Relaxed point defects in TaNbHf2C4 (Imma)

Each is one defect in a periodic cell, named by the atoms that it adds and removes. Nearby atoms may have rearranged, and its site needn't be the most stable one. Unless it was free, the lattice is the bulk crystal's, which may come from another functional.

Cu in place of one Hf atom (C48CuHf23Nb12Ta12), relaxed in r2SCAN:
96
Lattice="-3.2149 -9.648 -4.5529 0 -19.296 0 0 19.296 18.2117" pbc="T T T"
Ta -3.214 -12.841 -4.55
C -3.211 -22.484 -2.3
Nb -1.605 -14.448 -2.258
Hf -1.604 -4.844 -2.268
Hf -1.629 -11.225 -2.247
Nb -1.65 -8.074 -2.236
Hf -3.212 -22.516 0.006
C -1.565 -20.902 -0.023
Hf -3.21 -19.294 0.002
C -1.565 -17.684 0.007
Ta 0 -16.108 0.002
C -1.568 -14.471 -0.017
C -1.519 -11.292 0.027
Ta -0.031 -9.645 -0.004
C -1.53 -8.012 -0.031
C -1.568 -4.824 0.021
Cu -2.803 -9.681 0.319
C -0.003 -16.118 2.248
C -0.004 -9.678 2.247
C -0.002 -6.401 2.248
C -0.008 0.054 2.177
C -3.21 -19.264 2.304
Nb -1.584 -17.717 2.324
Hf -1.609 -14.474 2.276
Nb -1.626 -11.244 2.251
Hf -1.615 -8.046 2.263
Nb -1.61 -4.817 2.277
C -3.214 -3.243 2.302
C -0.002 -3.227 2.252
Hf -1.591 -1.576 2.309
C -1.649 -11.257 4.538
C -1.65 -4.822 4.531
Ta -3.164 0.007 4.538
C -1.704 1.637 4.509
Hf -0.007 3.17 4.545
C -1.651 -14.47 4.568
C -1.649 -8.037 4.573
Hf 0 -6.426 4.554
Hf -0.008 -3.173 4.555
C -1.7 -1.631 4.579
C -3.213 -16.056 6.798
Nb -1.614 -14.492 6.811
Hf -1.598 -11.259 6.844
Hf -1.616 -4.802 6.82
Nb -1.596 -1.577 6.757
C -3.206 -0.028 6.79
Hf -1.595 1.583 6.784
Nb -1.588 -8.024 6.858
C -0.01 -6.456 6.853
C 0 -3.174 6.854
C -0.001 -0.04 6.918
C -0.002 3.233 6.85
C -1.574 -11.261 9.12
Hf -3.21 -9.646 9.1
C -1.574 -8.031 9.08
Ta -0.024 -6.397 9.107
C -1.571 -4.81 9.118
Ta -0.008 -3.189 9.103
C -1.561 -1.603 9.092
Ta -0.006 0.007 9.138
C -1.563 1.604 9.12
Ta -0.007 3.2 9.105
C -1.571 4.815 9.086
Ta -0.025 6.401 9.091
C -0.003 -3.245 11.347
C 0 0.029 11.346
C -0.004 3.19 11.348
Nb -1.587 8.036 11.34
Hf -1.596 -8.038 11.356
Nb -1.613 -4.824 11.381
Hf -1.619 -1.609 11.401
Nb -1.629 1.62 11.41
C -3.212 3.184 11.41
Hf -1.611 4.828 11.381
C -0.006 6.467 11.352
Ta -3.209 -9.653 13.608
C -1.653 -4.828 13.643
C -1.645 1.612 13.638
C -1.655 8.047 13.637
Ta -3.201 -3.239 13.656
Hf 0 -3.229 13.652
C -1.642 -1.609 13.678
Ta -3.203 3.242 13.67
Hf -0.002 3.232 13.657
C -1.655 4.831 13.675
Hf -0.003 6.448 13.661
Hf 0 9.65 13.656
C -1.656 11.255 13.666
Hf -0.001 12.852 13.652
Nb -1.617 -1.618 15.905
Hf -1.613 1.615 15.916
C -0.001 -0.025 15.956
C -0.001 3.252 15.965
C -0.006 6.413 15.962
C -0.01 9.679 15.967
C -0.003 16.107 15.965

Cu in place of one Ta atom (C48CuHf24Nb12Ta11), relaxed in r2SCAN:
96
Lattice="-3.2149 -9.648 -4.5529 0 -19.296 0 0 19.296 18.2117" pbc="T T T"
Cu -3.21 -28.536 -4.239
C -3.213 -25.761 -2.304
C -3.201 -19.328 -2.305
C -3.207 -16.05 -2.312
C -3.213 -12.883 -2.314
Nb -1.623 -8.056 -2.297
Hf -1.606 -4.823 -2.275
C -3.211 -9.601 -2.209
C -1.602 -20.98 -0.05
Hf -3.165 -19.305 -0.011
C -1.616 -17.618 0.031
C -1.562 -14.459 -0.023
C -1.555 -11.255 0.018
C -1.553 -8.04 -0.011
C -1.566 -4.842 0.016
Nb -1.589 -17.705 2.244
C -0.007 -12.845 2.236
Nb -1.598 -4.809 2.25
Hf -1.587 -1.592 2.236
C -3.201 -19.269 2.297
Hf -1.613 -14.489 2.27
C -3.215 -12.837 2.301
Nb -1.59 -11.267 2.294
C -3.211 -9.678 2.308
Hf -1.595 -8.039 2.291
C -3.213 -6.407 2.308
C -3.208 -3.246 2.305
Hf -0.023 -12.895 4.547
C -1.645 -11.258 4.526
Ta -3.212 -9.65 4.55
Ta -3.211 -6.411 4.538
Hf -0.014 -6.413 4.546
C -1.649 -4.819 4.532
Ta -3.213 -3.199 4.546
Hf -0.004 -3.203 4.543
C -1.653 1.605 4.544
C -1.651 -14.485 4.566
Ta -3.213 -12.886 4.558
C -1.644 -8.044 4.571
C -1.65 -1.606 4.568
Hf -0.005 -0.004 4.589
Hf -0.004 3.2 4.557
C -3.212 -12.897 6.796
Hf -1.595 -11.257 6.801
C -3.214 -9.626 6.787
Nb -1.595 -8.038 6.799
C -3.211 -6.465 6.796
Hf -1.605 -4.829 6.829
C -3.204 -3.195 6.793
Hf -1.617 1.603 6.85
Nb -1.606 4.823 6.825
C -0.002 -6.461 6.86
Nb -1.62 -1.621 6.855
Hf -3.206 -12.849 9.1
C -1.558 -11.258 9.107
Hf -3.204 -9.652 9.055
C -1.562 -8.05 9.086
Hf -3.205 -6.452 9.112
Ta -0.003 -6.45 9.116
C -1.559 -4.838 9.121
Hf -3.188 -3.247 9.108
C -1.566 -1.61 9.082
C -1.565 1.604 9.128
Hf -3.195 3.237 9.108
C -1.561 4.829 9.09
Ta -0.003 9.639 9.109
C -3.213 -9.718 11.321
Hf -1.627 -8.071 11.411
C -3.211 -6.418 11.418
C -0.003 -6.409 11.351
Nb -1.609 -4.841 11.394
Hf -1.613 -1.613 11.359
Nb -1.612 1.613 11.362
C -3.206 3.192 11.42
Hf -1.596 4.837 11.39
C -3.211 6.461 11.406
Nb -1.649 8.056 11.438
C -0.009 9.616 11.357
C -1.648 -4.811 13.641
C -1.652 1.602 13.637
Ta -3.214 6.481 13.648
C -1.607 7.966 13.611
Ta -3.212 -6.457 13.654
Ta -3.213 -3.213 13.655
C -1.656 -1.612 13.662
Ta -3.208 -0.005 13.661
Ta -3.205 3.218 13.662
C -1.643 4.806 13.677
Hf -0.045 9.64 13.657
C -1.593 11.327 13.692
Nb -1.606 4.823 15.925
Hf -1.624 8.052 15.901
Nb -1.56 -1.589 15.98
Hf -1.582 1.582 15.956
C -0.002 6.4 15.966
C -0.007 9.677 15.959

Cu in place of one Nb atom (C48CuHf24Nb11Ta12), relaxed in r2SCAN:
96
Lattice="-3.2149 -9.648 -4.5529 0 -19.296 0 0 19.296 18.2117" pbc="T T T"
Ta -3.196 -25.764 -4.521
Ta -3.196 -9.609 -4.52
C -3.213 -22.482 -2.312
Nb -1.606 -20.914 -2.272
C -3.209 -19.328 -2.3
C -3.209 -16.045 -2.3
Nb -1.606 -14.459 -2.272
C -3.213 -12.892 -2.312
Hf -1.616 -11.213 -2.28
Hf -1.616 -4.864 -2.28
C -1.574 -20.914 -0.027
Hf -3.208 -19.301 0.011
C -1.569 -17.687 0.015
Hf -3.208 -16.072 0.011
C -1.574 -14.459 -0.027
Ta -0.004 -12.87 0
C -1.566 -11.243 0.013
Hf -3.202 -9.622 -0.039
Ta -0.013 -9.636 -0.014
Hf -3.202 -6.455 -0.039
Ta -0.013 -6.442 -0.014
C -1.566 -4.834 0.013
Ta -0.004 -3.208 0
C -1.548 -8.038 0.059
Nb -1.543 -17.686 2.248
C -0.066 -16.078 2.22
C -0.066 0.001 2.22
Hf -1.635 -14.446 2.27
Nb -1.614 -11.242 2.273
C -3.214 -9.672 2.305
Hf -1.611 -8.039 2.306
C -3.214 -6.405 2.305
Nb -1.614 -4.835 2.273
Hf -1.635 -1.631 2.27
Ta -3.203 -19.291 4.525
Ta -3.203 -16.082 4.525
Hf -0.007 -12.883 4.543
C -1.656 -11.256 4.531
C -1.656 -4.821 4.531
Hf -0.007 -3.194 4.543
C -1.642 1.609 4.523
C -1.652 -14.476 4.567
C -1.649 -8.039 4.571
C -1.652 -1.601 4.567
Hf -1.61 -11.273 6.825
C -3.207 -9.621 6.797
Nb -1.597 -8.039 6.826
C -3.207 -6.456 6.797
Hf -1.61 -4.805 6.825
Nb -1.609 -1.593 6.828
Hf -1.608 1.609 6.828
Nb -1.609 4.812 6.828
C -0.012 -9.626 6.856
C -0.012 -6.451 6.856
C -0.007 -3.176 6.854
C -0.007 6.395 6.854
C -1.566 -11.259 9.123
C -1.567 -8.039 9.076
C -1.566 -4.818 9.123
Ta -0.005 -3.219 9.106
C -1.568 -1.6 9.087
Ta -0.011 0 9.122
C -1.574 1.61 9.13
Ta -0.011 3.219 9.122
C -1.568 4.819 9.087
Ta -0.005 6.438 9.106
Hf -1.603 -8.038 11.337
C -0.004 -6.405 11.349
C -0.004 9.624 11.349
Nb -1.609 -4.843 11.388
C -0.001 -3.25 11.353
Hf -1.593 -1.627 11.385
C -3.152 -0.017 11.424
Nb -1.644 1.609 11.39
C -3.152 3.236 11.424
Hf -1.593 4.845 11.385
C -0.001 6.469 11.353
Nb -1.609 8.062 11.388
C -1.652 -4.833 13.643
Hf -0.003 -0.004 13.643
C -1.649 1.609 13.639
Hf -0.003 3.223 13.643
C -1.652 8.052 13.643
C -1.684 11.257 13.606
Hf 0 -3.234 13.665
C -1.647 -1.616 13.685
C -1.647 4.835 13.685
Hf 0 6.453 13.665
Hf -0.027 9.676 13.686
Hf -0.027 12.839 13.686
Hf -1.603 1.61 15.935
C -0.006 -0.032 15.951
C -0.006 3.251 15.951
C -0.005 6.403 15.97
C -0.005 16.112 15.97
Cu -1.192 11.257 16.223

Cu in place of one C atom (C47CuHf24Nb12Ta12), relaxed in r2SCAN:
96
Lattice="-3.2149 -9.648 -4.5529 0 -19.296 0 0 19.296 18.2117" pbc="T T T"
Ta -3.212 -25.766 -4.53
Ta -3.212 -22.518 -4.53
Ta -3.213 -16.069 -4.531
Ta -3.212 -12.843 -4.548
C -3.214 -25.75 -2.304
Hf -1.615 -24.105 -2.28
Nb -1.615 -20.922 -2.288
C -3.214 -19.331 -2.31
C -3.214 -16.058 -2.304
Nb -1.633 -14.484 -2.286
C -3.214 -12.9 -2.306
Cu -3.214 -9.579 -2.315
C -1.57 -20.912 -0.028
Hf -3.192 -19.296 0.01
C -1.572 -17.685 0.008
C -1.564 -14.473 -0.019
C -1.558 -11.263 0.028
Ta -0.019 -9.65 -0.011
C -1.553 -8.036 -0.007
C -1.56 -4.826 0.021
C 0 -12.84 2.249
Nb -1.748 -17.573 2.293
Hf -1.599 -14.458 2.277
Nb -1.6 -11.273 2.28
C -3.213 -9.67 2.331
Hf -1.601 -8.024 2.287
Nb -1.587 -4.834 2.281
Hf -1.697 -1.721 2.286
Hf -0.002 -12.868 4.533
C -1.653 -11.256 4.536
Hf 0 -6.425 4.536
C -1.655 -4.83 4.535
Ta -3.197 0.006 4.533
C -1.657 1.618 4.548
Hf -0.004 3.199 4.542
C -1.656 -14.466 4.575
C -1.654 -8.041 4.577
Hf -0.003 -3.207 4.552
C -1.654 -1.618 4.581
Hf -0.003 -0.019 4.711
Hf -1.623 -11.245 6.824
Nb -1.636 -8.053 6.818
Hf -1.605 -4.824 6.831
Nb -1.625 -1.611 6.834
Hf -1.619 1.616 6.84
Nb -1.581 4.828 6.839
C -0.011 -9.622 6.862
C -0.017 -6.439 6.857
C -0.003 -3.189 6.865
C -0.005 3.247 6.865
C -0.016 6.39 6.855
Hf -3.211 -12.867 9.1
C -1.57 -11.263 9.12
Hf -3.211 -9.652 9.112
C -1.572 -8.033 9.084
Hf -3.211 -6.43 9.101
Ta -0.001 -6.429 9.136
C -1.568 -4.82 9.128
Hf -3.213 -3.214 9.084
Ta -0.001 -3.224 9.112
C -1.559 -1.612 9.09
Ta -0.005 -0.008 9.085
C -1.558 1.612 9.129
Ta -0.002 3.221 9.108
C -1.565 4.824 9.085
Ta -0.002 6.445 9.134
Hf -1.597 -8.032 11.368
C -3.21 -6.401 11.408
C -0.001 -6.401 11.353
Nb -1.629 -4.822 11.382
C -3.199 -3.26 11.412
C -0.001 -3.248 11.35
Hf -1.592 -1.597 11.384
C -3.203 0.024 11.414
C 0 0.025 11.351
Nb -1.585 1.594 11.383
C -3.198 3.21 11.411
C 0 3.194 11.351
Hf -1.609 4.824 11.381
C -3.212 6.459 11.407
C 0 6.456 11.352
Nb -1.59 8.037 11.368
C -0.001 9.618 11.353
Ta -3.212 -9.676 13.466
C -1.646 -4.82 13.638
C -1.646 1.608 13.634
C -1.648 8.028 13.631
Hf 0 12.869 13.637
C -1.648 -1.612 13.673
C -1.644 4.821 13.678
Hf -0.023 9.651 13.675
C -1.647 11.263 13.665
C -0.002 -0.02 15.93
Hf -1.614 1.624 15.921
Hf -1.517 7.927 15.951
Nb -1.465 11.371 15.964
